Relaxed point defects in Al2O3 (Pbcn)

Each is one defect in a periodic cell, named by the atoms that it adds and removes. Nearby atoms may have rearranged, and its site needn't be the most stable one. Unless it was free, the lattice is the bulk crystal's, which may come from another functional.

Co in place of one Al atom (Al31CoO48), loosely relaxed in r2SCAN:
80
Lattice="0 9.5964 0 -7.0183 4.7982 -4.9391 -7.0183 4.7982 4.9391" pbc="T T T"
O -7.014 9.357 -3.708
O -7.038 14.135 -3.7
O -4.593 4.28 -2.973
O -4.59 9.081 -2.978
O -5.935 11.479 -2.977
O -5.94 6.697 -2.937
Al -7.774 5.987 -2.614
Al -9.76 8.386 -2.624
Al -7.787 10.784 -2.631
Al -9.761 13.182 -2.626
Al -4.278 6.006 -2.328
Al -6.251 8.421 -2.311
Al -4.275 10.803 -2.325
Al -6.24 13.198 -2.308
O -8.103 7.713 -1.966
O -9.445 10.108 -1.968
O -8.096 12.508 -1.974
O -9.444 14.904 -1.964
O -3.507 2.632 -1.24
O -7.012 5.032 -1.233
O -10.532 7.433 -1.24
O -3.506 7.435 -1.239
O -7.017 9.839 -1.239
O -10.526 12.232 -1.237
O -4.585 5.308 -0.507
O -5.936 7.709 -0.502
O -11.595 10.092 -0.527
O -4.589 10.106 -0.509
O -12.96 12.539 -0.524
O -5.932 12.504 -0.504
O -11.608 14.903 -0.507
O -12.96 17.305 -0.508
Al -0.749 3.612 -0.166
Al -2.744 6.004 -0.16
Al -7.79 8.407 -0.16
Al -0.767 8.4 -0.167
Al -9.761 10.803 -0.156
Al -2.751 10.789 -0.168
Al -7.784 13.206 -0.155
Al -9.765 15.601 -0.154
Al -4.266 3.584 0.148
Al -4.273 8.38 0.149
Al -13.267 15.582 0.149
Al -6.245 5.984 0.154
Al -11.308 8.39 0.151
Co -13.323 10.785 0.182
Al -6.249 10.782 0.151
Al -11.3 13.172 0.151
O -1.067 1.88 0.52
O -2.419 4.276 0.496
O -8.099 6.683 0.497
O -1.083 6.68 0.498
O -9.446 9.081 0.502
O -2.429 9.077 0.497
O -8.097 11.483 0.498
O -9.442 13.878 0.503
O -3.511 6.952 1.233
O -7.019 9.355 1.227
O -3.489 11.748 1.228
O -10.529 11.754 1.23
O -7.013 14.152 1.234
O -10.529 16.553 1.232
O -4.583 4.278 1.955
O -5.941 6.684 1.962
O -4.586 9.081 1.958
O -5.927 11.478 1.959
Al -7.784 5.994 2.306
Al -9.763 8.385 2.309
Al -7.786 10.784 2.307
Al -9.76 13.182 2.309
Al -4.287 6.008 2.63
Al -6.25 8.41 2.61
Al -4.268 10.802 2.619
Al -6.236 13.199 2.616
O -8.101 7.709 2.97
O -9.445 10.107 2.966
O -8.094 12.509 2.964
O -9.445 14.906 2.969
O -7.033 5.031 3.69
O -7.016 9.842 3.696

Co in place of one Al atom (Al31CoO48, charge +2, atomic moments summing to 1.9 μB), loosely relaxed in r2SCAN:
80
Lattice="0 9.5964 0 -7.0183 4.7982 -4.9391 -7.0183 4.7982 4.9391" pbc="T T T"
O -7.005 9.337 -3.733
O -7.031 14.162 -3.714
O -4.592 4.279 -2.976
O -5.95 6.668 -2.987
O -4.581 9.071 -2.972
O -5.938 11.482 -2.984
Al -7.825 5.984 -2.58
Al -9.775 8.388 -2.61
Al -7.794 10.793 -2.638
Al -9.776 13.185 -2.634
Al -4.239 5.988 -2.319
Al -6.254 8.436 -2.321
Al -4.282 10.804 -2.324
Al -6.216 13.197 -2.29
O -8.105 7.715 -1.982
O -8.107 12.522 -1.988
O -9.458 14.898 -1.956
O -9.472 10.117 -1.947
O -7.029 9.842 -1.255
O -3.502 2.631 -1.237
O -7.01 5.035 -1.239
O -10.539 7.43 -1.231
O -3.492 7.428 -1.243
O -10.545 12.22 -1.224
O -4.582 5.308 -0.508
O -5.934 7.699 -0.54
O -11.707 10.112 -0.492
O -4.592 10.102 -0.517
O -12.937 12.466 -0.459
O -5.931 12.513 -0.5
O -11.609 14.887 -0.502
O -12.966 17.318 -0.509
Al -0.814 3.648 -0.178
Al -2.747 6.005 -0.156
Al -7.807 8.411 -0.182
Al -0.791 8.363 -0.155
Al -9.691 10.836 -0.152
Al -2.776 10.777 -0.18
Al -9.764 15.603 -0.153
Al -7.769 13.218 -0.146
Al -4.265 3.583 0.144
Al -6.239 5.989 0.145
Al -4.277 8.376 0.134
Al -6.247 10.782 0.138
Al -11.305 8.353 0.178
Co -13.296 10.801 0.164
Al -11.239 13.194 0.186
Al -13.257 15.569 0.15
O -1.056 1.881 0.514
O -2.434 4.283 0.514
O -8.099 6.692 0.489
O -1.077 6.658 0.494
O -9.48 9.101 0.484
O -2.418 9.081 0.502
O -8.078 11.499 0.504
O -9.43 13.878 0.511
O -3.507 6.962 1.225
O -7.036 9.357 1.199
O -10.52 11.738 1.225
O -3.47 11.748 1.231
O -10.521 16.546 1.24
O -7.008 14.171 1.263
O -4.589 4.283 1.984
O -5.942 6.693 1.977
O -4.594 9.074 1.953
O -5.92 11.461 1.957
Al -7.806 6.02 2.277
Al -9.762 8.384 2.313
Al -7.775 10.783 2.307
Al -9.743 13.184 2.324
Al -4.273 6.022 2.589
Al -6.267 8.425 2.554
Al -4.268 10.793 2.619
Al -6.223 13.164 2.604
O -8.091 7.715 2.98
O -9.426 10.102 2.974
O -8.071 12.524 2.977
O -9.424 14.904 2.974
O -7.052 5.068 3.738
O -6.99 9.805 3.689

Co in place of one Al atom (Al31CoO48, charge +4, atomic moments summing to 3.7 μB), loosely relaxed in r2SCAN:
80
Lattice="0 9.5964 0 -7.0183 4.7982 -4.9391 -7.0183 4.7982 4.9391" pbc="T T T"
O -7.011 9.326 -3.729
O -7.015 14.167 -3.723
O -4.595 4.278 -2.961
O -5.951 6.668 -2.997
O -4.594 9.069 -2.98
O -5.937 11.482 -2.983
Al -7.83 5.98 -2.582
Al -9.783 8.394 -2.611
Al -7.804 10.797 -2.631
Al -9.773 13.188 -2.635
Al -4.249 5.993 -2.31
Al -6.248 8.432 -2.319
Al -4.283 10.792 -2.328
Al -6.222 13.194 -2.281
O -8.125 7.707 -1.978
O -8.117 12.523 -1.984
O -9.463 14.901 -1.953
O -9.471 10.116 -1.942
O -7.027 9.838 -1.262
O -3.49 2.652 -1.233
O -7.014 5.033 -1.241
O -10.527 7.431 -1.218
O -3.483 7.443 -1.237
O -10.552 12.212 -1.222
O -5.933 7.696 -0.552
O -4.584 5.306 -0.509
O -4.595 10.101 -0.523
O -12.936 12.45 -0.471
O -5.932 12.511 -0.508
O -11.648 14.878 -0.511
O -12.957 17.317 -0.517
O -11.721 10.114 -0.448
Al -0.811 3.635 -0.182
Al -2.736 6.014 -0.155
Al -7.804 8.412 -0.178
Al -0.785 8.362 -0.165
Al -2.755 10.781 -0.187
Al -9.731 15.61 -0.156
Al -9.682 10.835 -0.147
Al -7.773 13.219 -0.145
Al -6.244 5.989 0.147
Al -4.292 8.373 0.137
Al -6.25 10.787 0.138
Al -4.288 3.581 0.15
Al -11.318 8.346 0.188
Co -13.309 10.804 0.164
Al -11.24 13.189 0.192
Al -13.276 15.583 0.161
O -1.059 1.88 0.511
O -2.415 4.292 0.515
O -8.096 6.698 0.493
O -1.07 6.657 0.495
O -9.479 9.097 0.493
O -2.397 9.088 0.508
O -8.076 11.5 0.505
O -9.443 13.882 0.506
O -3.504 6.965 1.219
O -7.036 9.358 1.2
O -10.516 11.73 1.236
O -3.481 11.749 1.219
O -10.538 16.531 1.23
O -7.012 14.171 1.262
O -4.584 4.285 1.992
O -5.939 6.694 1.972
O -4.591 9.074 1.95
O -5.915 11.462 1.954
Al -7.802 6.017 2.276
Al -9.747 8.385 2.309
Al -7.764 10.793 2.296
Al -9.725 13.186 2.325
Al -6.262 8.419 2.542
Al -4.278 6.028 2.579
Al -4.27 10.792 2.607
Al -6.221 13.169 2.602
O -8.095 7.715 2.983
O -9.405 10.1 2.98
O -8.068 12.524 2.979
O -9.43 14.908 2.97
O -7.042 5.07 3.736
O -6.983 9.796 3.686

Co in place of one Al atom (Al31CoO48, charge -2, atomic moments summing to 2 μB), loosely relaxed in r2SCAN:
80
Lattice="0 9.5964 0 -7.0183 4.7982 -4.9391 -7.0183 4.7982 4.9391" pbc="T T T"
O -7.02 9.361 -3.694
O -7.124 14.05 -3.615
O -4.596 4.27 -2.985
O -4.588 9.09 -2.981
O -5.934 11.471 -2.968
O -5.92 6.732 -2.777
Al -7.7 5.987 -2.702
Al -9.738 8.382 -2.641
Al -7.774 10.781 -2.632
Al -9.74 13.185 -2.628
Al -4.305 6.009 -2.347
Al -6.245 8.423 -2.284
Al -4.266 10.806 -2.326
Al -6.26 13.196 -2.309
O -9.385 10.1 -2.015
O -9.445 14.906 -1.975
O -8.092 7.715 -1.945
O -8.113 12.468 -1.925
O -3.518 2.637 -1.245
O -7.032 5.025 -1.222
O -10.51 7.433 -1.248
O -3.521 7.438 -1.236
O -7 9.838 -1.225
O -10.526 12.234 -1.249
O -11.407 10.015 -0.626
O -12.938 12.722 -0.571
O -4.598 5.308 -0.508
O -4.593 10.113 -0.511
O -5.931 12.498 -0.509
O -11.595 14.939 -0.509
O -12.948 17.286 -0.504
O -5.94 7.733 -0.427
Al -2.744 6.009 -0.164
Al -9.759 10.776 -0.186
Al -7.798 13.201 -0.166
Al -9.751 15.602 -0.169
Al -0.718 3.56 -0.149
Al -7.772 8.394 -0.141
Al -0.736 8.443 -0.148
Al -2.751 10.812 -0.142
Al -11.309 8.396 0.131
Co -13.177 10.816 0.142
Al -11.323 13.166 0.132
Al -13.279 15.578 0.139
Al -4.273 3.594 0.152
Al -6.261 5.979 0.152
Al -4.269 8.386 0.161
Al -6.247 10.788 0.163
O -1.196 1.928 0.545
O -2.43 4.287 0.482
O -8.098 6.672 0.51
O -1.09 6.697 0.507
O -9.399 9.065 0.525
O -2.46 9.076 0.488
O -8.098 11.47 0.493
O -9.45 13.877 0.496
O -3.52 6.951 1.235
O -7.014 9.367 1.243
O -10.521 11.751 1.22
O -3.559 11.759 1.227
O -7.013 14.135 1.2
O -10.526 16.555 1.224
O -4.591 4.28 1.932
O -5.949 6.677 1.977
O -4.59 9.095 1.954
O -5.944 11.481 1.961
Al -9.763 8.381 2.306
Al -7.819 10.782 2.302
Al -9.77 13.176 2.307
Al -7.757 5.975 2.352
Al -4.295 5.995 2.64
Al -6.246 8.429 2.629
Al -4.267 10.809 2.627
Al -6.265 13.197 2.608
O -8.137 12.471 2.94
O -8.105 7.711 2.968
O -9.478 10.105 2.96
O -9.464 14.91 2.967
O -7.061 4.917 3.625
O -7.064 9.894 3.695

Co in place of one Al atom (Al31CoO48, charge -1, atomic moments summing to 3 μB), loosely relaxed in r2SCAN:
80
Lattice="0 9.5964 0 -7.0183 4.7982 -4.9391 -7.0183 4.7982 4.9391" pbc="T T T"
O -7.019 9.359 -3.698
O -7.095 14.091 -3.646
O -4.599 4.284 -2.995
O -4.588 9.086 -2.979
O -5.934 11.475 -2.972
O -5.933 6.706 -2.847
Al -7.755 5.987 -2.656
Al -9.747 8.381 -2.639
Al -7.775 10.782 -2.628
Al -9.748 13.183 -2.631
Al -4.291 6.009 -2.33
Al -6.249 8.416 -2.295
Al -4.27 10.807 -2.324
Al -6.258 13.199 -2.312
O -9.402 10.103 -2.006
O -9.446 14.905 -1.973
O -8.097 7.714 -1.947
O -8.105 12.486 -1.944
O -3.518 2.64 -1.247
O -7.03 5.028 -1.223
O -10.516 7.432 -1.248
O -3.518 7.436 -1.239
O -7.005 9.836 -1.229
O -10.52 12.237 -1.248
O -11.455 10.041 -0.606
O -4.595 5.308 -0.512
O -5.937 7.721 -0.459
O -4.591 10.109 -0.511
O -5.935 12.501 -0.507
O -12.936 12.636 -0.537
O -11.6 14.927 -0.509
O -12.95 17.299 -0.502
Al -0.75 3.592 -0.151
Al -2.743 6.008 -0.163
Al -0.757 8.418 -0.153
Al -9.759 10.785 -0.178
Al -7.791 13.2 -0.161
Al -9.754 15.606 -0.165
Al -7.775 8.4 -0.145
Al -2.752 10.812 -0.149
Al -4.276 3.59 0.148
Al -11.293 8.391 0.132
Al -11.294 13.185 0.135
Al -13.273 15.583 0.146
Al -6.254 5.98 0.154
Al -4.272 8.385 0.156
Co -13.231 10.805 0.153
Al -6.248 10.785 0.159
O -1.17 1.925 0.539
O -2.431 4.288 0.486
O -8.097 6.676 0.511
O -1.085 6.688 0.503
O -9.413 9.069 0.516
O -2.449 9.078 0.489
O -8.1 11.474 0.5
O -9.449 13.879 0.498
O -3.514 6.953 1.228
O -7.013 9.361 1.242
O -10.536 11.75 1.217
O -3.546 11.757 1.226
O -7.017 14.142 1.219
O -10.525 16.553 1.226
O -4.589 4.277 1.935
O -5.939 6.674 1.981
O -4.589 9.089 1.959
O -5.944 11.479 1.965
Al -7.776 5.975 2.326
Al -9.76 8.382 2.306
Al -7.801 10.784 2.308
Al -9.768 13.178 2.309
Al -4.268 5.992 2.622
Al -6.244 8.418 2.628
Al -4.272 10.808 2.623
Al -6.252 13.199 2.614
O -8.098 7.706 2.973
O -9.464 10.106 2.962
O -8.123 12.487 2.958
O -9.455 14.907 2.968
O -7.038 4.961 3.656
O -7.042 9.865 3.7

Co in place of one Al atom (Al31CoO48, charge +1, atomic moments summing to 1 μB), loosely relaxed in r2SCAN:
80
Lattice="0 9.5964 0 -7.0183 4.7982 -4.9391 -7.0183 4.7982 4.9391" pbc="T T T"
O -7.011 9.35 -3.719
O -7.033 14.161 -3.71
O -4.594 4.28 -2.976
O -5.946 6.671 -2.96
O -4.586 9.076 -2.975
O -5.936 11.48 -2.98
Al -7.804 5.991 -2.591
Al -9.769 8.388 -2.619
Al -7.79 10.791 -2.632
Al -9.768 13.181 -2.627
Al -4.258 5.997 -2.324
Al -6.254 8.43 -2.318
Al -4.279 10.805 -2.326
Al -6.226 13.196 -2.298
O -8.106 7.715 -1.972
O -9.457 10.113 -1.962
O -8.094 12.523 -1.988
O -9.45 14.903 -1.961
O -3.505 2.631 -1.24
O -7.012 5.032 -1.236
O -10.539 7.431 -1.237
O -3.497 7.432 -1.239
O -7.021 9.841 -1.248
O -10.534 12.236 -1.234
O -4.584 5.307 -0.51
O -5.935 7.702 -0.525
O -11.628 10.104 -0.516
O -4.588 10.103 -0.513
O -12.964 12.487 -0.467
O -5.932 12.511 -0.5
O -11.609 14.89 -0.503
O -12.965 17.309 -0.505
Al -0.786 3.633 -0.169
Al -2.748 6.003 -0.157
Al -7.8 8.412 -0.172
Al -0.781 8.372 -0.159
Al -9.748 10.815 -0.155
Al -2.767 10.781 -0.174
Al -9.766 15.602 -0.154
Al -7.78 13.21 -0.148
Al -4.265 3.584 0.147
Al -6.242 5.987 0.149
Al -4.276 8.376 0.142
Al -6.249 10.783 0.142
Al -11.306 8.378 0.16
Co -13.32 10.794 0.165
Al -11.262 13.18 0.169
Al -13.261 15.575 0.151
O -1.064 1.88 0.512
O -2.426 4.278 0.502
O -8.099 6.688 0.492
O -1.082 6.665 0.495
O -9.461 9.087 0.495
O -2.421 9.076 0.499
O -8.093 11.489 0.501
O -9.437 13.881 0.508
O -3.511 6.956 1.229
O -7.028 9.359 1.213
O -3.478 11.745 1.229
O -10.524 11.75 1.234
O -10.525 16.549 1.233
O -7.011 14.163 1.254
O -4.582 4.281 1.961
O -5.943 6.69 1.972
O -4.592 9.079 1.954
O -5.924 11.47 1.957
Al -7.798 6.01 2.286
Al -9.764 8.384 2.308
Al -7.78 10.785 2.308
Al -9.752 13.182 2.316
Al -4.277 6.016 2.615
Al -6.261 8.419 2.576
Al -4.268 10.797 2.619
Al -6.219 13.182 2.613
O -8.095 7.714 2.976
O -9.434 10.105 2.969
O -8.08 12.523 2.973
O -9.429 14.904 2.974
O -7.021 5.054 3.718
O -6.998 9.816 3.691

Co in place of one Al atom (Al31CoO48, charge +3, atomic moments summing to 2.8 μB), loosely relaxed in r2SCAN:
80
Lattice="0 9.5964 0 -7.0183 4.7982 -4.9391 -7.0183 4.7982 4.9391" pbc="T T T"
O -7.004 9.333 -3.736
O -7.019 14.169 -3.72
O -4.593 4.28 -2.965
O -5.947 6.669 -2.998
O -4.58 9.069 -2.973
O -5.942 11.484 -2.981
Al -7.833 5.979 -2.581
Al -9.782 8.389 -2.614
Al -7.798 10.794 -2.636
Al -9.778 13.191 -2.641
Al -4.243 5.991 -2.31
Al -6.251 8.439 -2.321
Al -4.287 10.803 -2.325
Al -6.218 13.195 -2.284
O -8.116 7.707 -1.986
O -8.121 12.521 -1.983
O -9.463 14.898 -1.952
O -9.48 10.117 -1.944
O -7.031 9.838 -1.26
O -3.502 2.637 -1.244
O -7.015 5.033 -1.241
O -10.534 7.427 -1.224
O -3.489 7.428 -1.246
O -10.554 12.217 -1.22
O -4.582 5.308 -0.508
O -5.931 7.698 -0.546
O -11.725 10.116 -0.451
O -4.588 10.104 -0.519
O -12.933 12.45 -0.473
O -5.931 12.514 -0.503
O -11.627 14.879 -0.505
O -12.955 17.315 -0.515
Al -0.821 3.647 -0.176
Al -2.745 6.011 -0.152
Al -7.803 8.411 -0.182
Al -0.793 8.366 -0.159
Al -9.677 10.833 -0.15
Al -2.772 10.776 -0.18
Al -9.749 15.604 -0.154
Al -7.769 13.218 -0.145
Al -4.269 3.585 0.144
Al -6.239 5.989 0.142
Al -4.279 8.377 0.131
Al -6.245 10.782 0.134
Al -11.308 8.345 0.188
Co -13.308 10.809 0.167
Al -11.235 13.196 0.195
Al -13.266 15.574 0.159
O -1.06 1.883 0.509
O -2.436 4.289 0.511
O -8.098 6.695 0.49
O -1.075 6.658 0.492
O -9.482 9.1 0.486
O -2.412 9.083 0.504
O -8.076 11.5 0.505
O -9.434 13.877 0.509
O -3.503 6.968 1.224
O -7.035 9.359 1.198
O -10.513 11.728 1.229
O -3.474 11.753 1.228
O -10.524 16.537 1.236
O -7.01 14.173 1.262
O -4.591 4.287 1.996
O -5.94 6.693 1.973
O -4.596 9.075 1.954
O -5.918 11.462 1.956
Al -7.8 6.018 2.277
Al -9.751 8.378 2.309
Al -7.764 10.791 2.3
Al -9.733 13.188 2.329
Al -6.267 8.422 2.546
Al -4.272 6.027 2.578
Al -4.269 10.794 2.614
Al -6.224 13.166 2.604
O -8.088 7.715 2.981
O -9.409 10.097 2.976
O -8.068 12.524 2.979
O -9.42 14.906 2.973
O -7.046 5.065 3.743
O -6.99 9.799 3.69

Cr in place of one Al atom (Al31CrO48, charge +3), loosely relaxed in r2SCAN:
80
Lattice="0 9.5964 0 -7.0183 4.7982 -4.9391 -7.0183 4.7982 4.9391" pbc="T T T"
O -7 9.315 -3.752
O -7.013 14.182 -3.724
O -4.591 4.268 -2.963
O -5.948 6.64 -3.043
O -4.576 9.061 -2.971
O -5.942 11.479 -2.987
Al -7.854 5.968 -2.583
Al -9.786 8.384 -2.604
Al -7.796 10.796 -2.641
Al -9.779 13.189 -2.635
Al -4.204 5.974 -2.306
Al -6.256 8.441 -2.322
Al -4.284 10.802 -2.318
Al -6.225 13.193 -2.284
O -8.102 7.701 -2.003
O -8.12 12.519 -1.979
O -9.467 14.895 -1.957
O -9.486 10.121 -1.94
O -7.037 9.841 -1.266
O -3.494 2.634 -1.234
O -7.013 5.038 -1.245
O -10.534 7.423 -1.219
O -3.483 7.427 -1.239
O -10.578 12.2 -1.218
O -5.933 7.7 -0.557
O -4.585 5.313 -0.502
O -4.589 10.106 -0.522
O -12.926 12.39 -0.456
O -5.932 12.518 -0.499
O -11.608 14.879 -0.499
O -12.964 17.327 -0.508
O -11.768 10.135 -0.389
Al -0.883 3.675 -0.183
Al -2.747 6.014 -0.154
Al -7.809 8.412 -0.194
Al -2.774 10.792 -0.17
Al -9.755 15.604 -0.158
Al -0.793 8.349 -0.143
Al -9.653 10.845 -0.15
Al -7.762 13.222 -0.146
Al -4.27 3.583 0.144
Al -6.241 5.996 0.134
Al -4.284 8.386 0.124
Cr -13.266 10.827 0.14
Al -6.247 10.783 0.131
Al -13.256 15.553 0.149
Al -11.296 8.307 0.202
Al -11.183 13.22 0.205
O -1.077 1.904 0.472
O -2.463 4.301 0.53
O -1.074 6.648 0.494
O -8.098 6.697 0.478
O -9.496 9.104 0.481
O -2.402 9.092 0.508
O -8.066 11.505 0.51
O -9.422 13.879 0.509
O -3.494 6.983 1.214
O -7.049 9.363 1.182
O -10.501 11.736 1.234
O -3.492 11.76 1.239
O -10.511 16.533 1.246
O -7.01 14.176 1.273
O -4.599 9.075 1.948
O -4.6 4.298 2.026
O -5.939 6.7 1.975
O -5.927 11.452 1.958
Al -7.816 6.022 2.254
Al -9.758 8.376 2.314
Al -7.768 10.782 2.311
Al -9.724 13.181 2.342
Al -4.254 6.04 2.538
Al -6.277 8.44 2.514
Al -4.275 10.792 2.617
Al -6.228 13.145 2.596
O -8.082 7.716 2.97
O -9.417 10.093 2.981
O -8.059 12.525 2.986
O -9.41 14.902 2.977
O -6.984 9.782 3.687
O -7.043 5.096 3.782

Cr in place of one Al atom (Al31CrO48, charge +1, atomic moments summing to 1.8 μB), loosely relaxed in r2SCAN:
80
Lattice="0 9.5964 0 -7.0183 4.7982 -4.9391 -7.0183 4.7982 4.9391" pbc="T T T"
O -7.019 9.345 -3.706
O -7.046 14.162 -3.687
O -4.605 4.287 -2.975
O -4.59 9.077 -2.962
O -5.944 11.481 -2.967
O -5.954 6.67 -2.939
Al -7.82 5.992 -2.58
Al -9.777 8.388 -2.612
Al -7.793 10.789 -2.621
Al -9.77 13.184 -2.616
Al -4.265 6.001 -2.308
Al -6.26 8.424 -2.303
Al -4.286 10.807 -2.312
Al -6.247 13.199 -2.29
O -8.114 7.717 -1.959
O -9.455 10.114 -1.961
O -8.104 12.515 -1.966
O -9.46 14.904 -1.95
O -3.515 2.637 -1.23
O -7.026 5.036 -1.22
O -10.542 7.432 -1.228
O -3.507 7.433 -1.227
O -7.026 9.84 -1.235
O -10.536 12.238 -1.225
O -4.594 5.312 -0.501
O -5.943 7.711 -0.501
O -11.608 10.102 -0.521
O -4.596 10.108 -0.503
O -5.942 12.512 -0.491
O -11.613 14.901 -0.493
O -12.971 17.308 -0.489
O -12.943 12.497 -0.446
Al -0.812 3.643 -0.155
Al -7.804 8.414 -0.158
Al -9.749 10.813 -0.15
Al -2.769 10.795 -0.154
Al -2.756 6.009 -0.144
Al -0.791 8.373 -0.141
Al -7.786 13.211 -0.139
Al -9.77 15.608 -0.145
Cr -13.289 10.807 0.148
Al -4.28 3.587 0.159
Al -6.25 5.99 0.159
Al -11.301 8.371 0.165
Al -4.283 8.383 0.155
Al -6.258 10.786 0.156
Al -11.25 13.199 0.178
Al -13.267 15.571 0.165
O -1.093 1.9 0.513
O -2.443 4.287 0.513
O -8.106 6.69 0.507
O -1.089 6.669 0.509
O -9.465 9.086 0.508
O -2.43 9.081 0.512
O -8.103 11.49 0.512
O -9.446 13.883 0.519
O -3.518 6.962 1.24
O -7.039 9.364 1.226
O -10.531 11.752 1.24
O -3.506 11.753 1.241
O -10.53 16.552 1.246
O -7.023 14.165 1.262
O -4.596 4.282 1.971
O -5.946 6.692 1.989
O -4.602 9.081 1.967
O -5.938 11.472 1.972
Al -7.808 6.005 2.296
Al -9.77 8.386 2.32
Al -7.791 10.787 2.32
Al -9.758 13.184 2.335
Al -4.269 6.011 2.614
Al -6.27 8.428 2.585
Al -4.278 10.8 2.629
Al -6.239 13.182 2.622
O -8.096 7.715 2.987
O -9.446 10.105 2.983
O -8.093 12.515 2.988
O -9.436 14.909 2.986
O -7.017 5.037 3.725
O -7.01 9.819 3.704

Cr in place of one Al atom (Al31CrO48, charge -1, atomic moments summing to 3.5 μB), loosely relaxed in r2SCAN:
80
Lattice="0 9.5964 0 -7.0183 4.7982 -4.9391 -7.0183 4.7982 4.9391" pbc="T T T"
O -7.019 9.359 -3.696
O -7.122 14.092 -3.634
O -4.609 4.292 -3.008
O -4.586 9.09 -2.981
O -5.936 11.478 -2.972
O -5.93 6.714 -2.835
Al -9.743 8.382 -2.65
Al -7.787 5.996 -2.645
Al -7.767 10.783 -2.631
Al -9.75 13.182 -2.633
Al -4.279 6.009 -2.319
Al -6.248 8.424 -2.29
Al -4.271 10.81 -2.326
Al -6.264 13.2 -2.307
O -9.382 10.106 -2.03
O -9.452 14.903 -1.973
O -8.095 7.717 -1.939
O -8.106 12.485 -1.942
O -3.527 2.646 -1.255
O -10.508 7.423 -1.256
O -10.52 12.234 -1.254
O -7.037 5.033 -1.221
O -3.516 7.436 -1.244
O -7.002 9.84 -1.225
O -11.392 10.003 -0.659
O -4.6 5.312 -0.519
O -5.935 7.724 -0.457
O -4.593 10.111 -0.514
O -5.94 12.505 -0.505
O -12.941 12.632 -0.536
O -11.603 14.927 -0.51
O -12.945 17.304 -0.501
Al -2.736 6.007 -0.163
Al -0.77 8.422 -0.16
Al -9.747 10.778 -0.191
Al -7.791 13.2 -0.157
Al -9.751 15.601 -0.165
Al -0.749 3.576 -0.144
Al -7.768 8.398 -0.141
Al -2.766 10.817 -0.145
Al -4.281 3.594 0.145
Al -11.269 8.378 0.121
Al -11.301 13.183 0.129
Al -13.276 15.583 0.143
Al -6.258 5.983 0.155
Al -4.272 8.387 0.154
Cr -13.159 10.738 0.242
Al -6.248 10.787 0.163
O -2.437 4.29 0.478
O -8.096 6.674 0.512
O -1.083 6.693 0.5
O -9.403 9.062 0.519
O -2.457 9.078 0.488
O -8.103 11.474 0.501
O -9.452 13.876 0.496
O -1.229 1.946 0.565
O -3.513 6.955 1.22
O -7.01 9.361 1.244
O -10.546 11.742 1.207
O -3.579 11.759 1.222
O -7.022 14.143 1.226
O -10.525 16.554 1.222
O -4.591 4.28 1.921
O -5.937 6.674 1.976
O -4.59 9.089 1.959
O -5.955 11.481 1.972
Al -7.769 5.98 2.336
Al -9.753 8.383 2.305
Al -7.797 10.786 2.309
Al -9.771 13.183 2.304
Al -4.258 5.99 2.606
Al -6.244 8.414 2.634
Al -4.28 10.808 2.623
Al -6.248 13.205 2.616
O -8.1 7.707 2.975
O -9.464 10.109 2.959
O -8.123 12.495 2.961
O -9.452 14.91 2.967
O -7.027 4.976 3.67
O -7.045 9.864 3.703

Cr in place of one Al atom (Al31CrO48, charge -3, atomic moments summing to 3.5 μB), loosely relaxed in r2SCAN:
80
Lattice="0 9.5964 0 -7.0183 4.7982 -4.9391 -7.0183 4.7982 4.9391" pbc="T T T"
O -7.029 9.37 -3.689
O -7.171 14.051 -3.586
O -4.604 4.27 -2.989
O -4.595 9.083 -2.983
O -5.94 11.476 -2.968
Al -7.721 5.99 -2.693
O -5.946 6.718 -2.728
Al -9.736 8.38 -2.644
Al -7.764 10.787 -2.632
Al -9.735 13.184 -2.629
Al -4.307 6.009 -2.334
Al -6.256 8.424 -2.281
Al -4.273 10.804 -2.325
Al -6.27 13.201 -2.304
O -9.366 10.106 -2.048
O -9.447 14.904 -1.98
O -8.098 7.72 -1.936
O -8.116 12.461 -1.908
O -10.506 7.42 -1.255
O -10.535 12.225 -1.254
O -3.521 2.639 -1.248
O -7.048 5.02 -1.206
O -3.532 7.438 -1.239
O -7 9.841 -1.222
O -11.314 9.941 -0.696
O -12.969 12.779 -0.569
O -4.605 5.312 -0.512
O -4.598 10.115 -0.513
O -5.934 12.503 -0.505
O -11.595 14.943 -0.511
O -12.951 17.295 -0.5
O -5.944 7.741 -0.413
Al -2.738 6.013 -0.167
Al -9.732 10.768 -0.195
Al -7.797 13.2 -0.156
Al -9.748 15.597 -0.174
Al -0.738 3.573 -0.144
Al -7.769 8.391 -0.133
Al -0.749 8.452 -0.134
Al -2.745 10.82 -0.142
Al -4.279 3.595 0.146
Al -11.289 8.36 0.131
Cr -12.925 10.802 0.12
Al -11.324 13.176 0.126
Al -13.285 15.582 0.132
Al -6.265 5.981 0.153
Al -4.274 8.393 0.16
Al -6.245 10.79 0.164
O -1.195 1.937 0.549
O -2.437 4.289 0.472
O -8.099 6.667 0.516
O -1.091 6.706 0.512
O -9.388 9.054 0.535
O -2.474 9.08 0.482
O -8.095 11.469 0.496
O -9.457 13.871 0.491
O -3.52 6.956 1.223
O -7.016 9.373 1.246
O -10.516 11.738 1.219
O -3.564 11.759 1.222
O -7.02 14.137 1.215
O -10.529 16.549 1.222
O -4.593 4.274 1.914
O -5.95 6.674 1.984
O -4.595 9.092 1.956
O -5.948 11.483 1.964
Al -9.761 8.382 2.311
Al -7.826 10.79 2.3
Al -9.774 13.175 2.309
Al -7.769 5.972 2.354
Al -4.269 5.986 2.602
Al -6.254 8.433 2.625
Al -4.272 10.808 2.621
Al -6.272 13.197 2.615
O -8.145 12.471 2.945
O -8.107 7.714 2.968
O -9.487 10.106 2.962
O -9.478 14.911 2.961
O -7.088 4.915 3.639
O -7.085 9.912 3.696
